Relaxed structures: P-6m2 WC(10-10) on Im-3m W(100)

5 cells of WC(10-10) on 4 of W(100), with [2-423] along [001]; the film is strained by −0.3% and −2.7% in the plane and +0.9% along its normal. The learned potential PET-MAD placed the film on the substrate, for up to three pairs of terminations. DFT then relaxed up to 6 Å on each side of the interface, with the rest of the substrate held and the rest of the film rigid, and the same atoms of each slab alone.

The interface (25 C and 57 W atoms), relaxed in r2SCAN+rVV10:
82
Lattice="6.3177 0 0 0 6.3177 0 0 0 38.4" pbc="T T F"
W 1.586 1.579 7.389
W 4.745 1.579 7.389
W 1.586 4.738 7.389
W 4.745 4.738 7.389
W 0.002 0.001 8.784
W 3.161 0.001 8.784
W 0.002 3.159 8.784
W 3.161 3.159 8.784
W 1.58 1.579 10.435
W 4.739 1.579 10.435
W 1.58 4.738 10.435
W 4.739 4.738 10.435
W 0 0 11.978
W 3.159 0 11.978
W 0 3.159 11.978
W 3.159 3.159 11.978
W 1.577 1.579 13.565
W 4.738 1.579 13.563
W 1.582 4.737 13.565
W 4.739 4.737 13.563
W 3.156 0 15.135
W 3.16 3.153 15.133
W 6.317 3.161 15.132
W 0.004 6.313 15.136
W 4.807 1.544 16.692
W 1.581 1.614 16.71
W 1.578 4.697 16.71
W 4.67 4.766 16.694
W 2.987 0.202 18.331
W 3.33 3.024 18.329
W 6.149 3.282 18.327
W 0.174 6.106 18.333
C 4.037 1.303 20.01
C 5.44 5.013 20.01
C 1.58 6.316 19.997
C 0.317 2.531 20.147
C 2.843 3.785 20.145
W 5.994 0.634 20.89
W 2.206 1.893 20.901
W 4.739 3.158 20.883
W 0.954 4.422 20.901
W 3.484 5.681 20.891
C 2.843 0.629 22.563
C 5.362 1.894 22.575
C 1.58 3.157 22.582
C 4.116 4.42 22.575
C 0.317 5.685 22.562
W 0.943 1.26 23.424
W 3.473 2.523 23.429
W 6.005 3.791 23.429
W 2.217 5.054 23.424
W 4.739 6.316 23.425
C 4.108 1.261 25.107
C 0.318 2.525 25.107
C 2.845 3.788 25.107
C 5.372 5.052 25.107
C 1.581 6.315 25.107
W 6.001 0.63 25.962
W 2.21 1.894 25.962
W 4.737 3.158 25.962
W 0.947 4.421 25.962
W 3.474 5.685 25.962
C 2.841 0.629 27.644
C 5.368 1.893 27.644
C 1.577 3.156 27.644
C 4.105 4.42 27.644
C 0.314 5.683 27.644
W 0.946 1.262 28.51
W 3.473 2.526 28.51
W 6 3.789 28.51
W 2.209 5.053 28.51
W 4.736 6.316 28.51
C 4.103 1.26 30.213
C 0.312 2.523 30.213
C 2.839 3.787 30.213
C 5.366 5.05 30.213
C 1.575 6.314 30.213
W 5.999 0.629 30.974
W 2.208 1.893 30.974
W 4.735 3.156 30.974
W 0.945 4.42 30.974
W 3.472 5.683 30.974

The strained slab of P-6m2 WC(10-10) alone (25 C and 25 W atoms), relaxed in r2SCAN+rVV10:
50
Lattice="6.3177 0 0 0 6.3177 0 0 0 24" pbc="T T F"
C 4.108 1.249 6.631
C 0.318 2.513 6.63
C 2.845 3.776 6.63
C 5.372 5.04 6.631
C 1.581 6.303 6.631
W 6.003 0.618 7.261
W 2.213 1.881 7.261
W 4.74 3.145 7.261
W 0.949 4.408 7.261
W 3.476 5.672 7.261
C 2.844 0.617 8.977
C 5.371 1.881 8.977
C 1.58 3.144 8.977
C 4.107 4.408 8.977
C 0.317 5.671 8.977
W 0.949 1.249 9.819
W 3.476 2.513 9.819
W 6.003 3.776 9.819
W 2.212 5.04 9.819
W 4.739 6.303 9.819
C 4.109 1.249 11.504
C 0.318 2.512 11.504
C 2.845 3.776 11.504
C 5.372 5.039 11.504
C 1.582 6.303 11.504
W 6.001 0.618 12.36
W 2.211 1.881 12.36
W 4.738 3.145 12.36
W 0.947 4.409 12.36
W 3.474 5.672 12.36
C 2.841 0.617 14.042
C 5.368 1.88 14.042
C 1.578 3.144 14.042
C 4.105 4.407 14.042
C 0.314 5.671 14.042
W 0.946 1.25 14.908
W 3.473 2.513 14.908
W 6 3.777 14.908
W 2.21 5.04 14.908
W 4.737 6.304 14.908
C 4.103 1.247 16.611
C 0.312 2.511 16.611
C 2.839 3.774 16.611
C 5.367 5.038 16.611
C 1.576 6.301 16.611
W 5.999 0.617 17.372
W 2.209 1.88 17.372
W 4.736 3.144 17.372
W 0.945 4.407 17.372
W 3.472 5.671 17.372
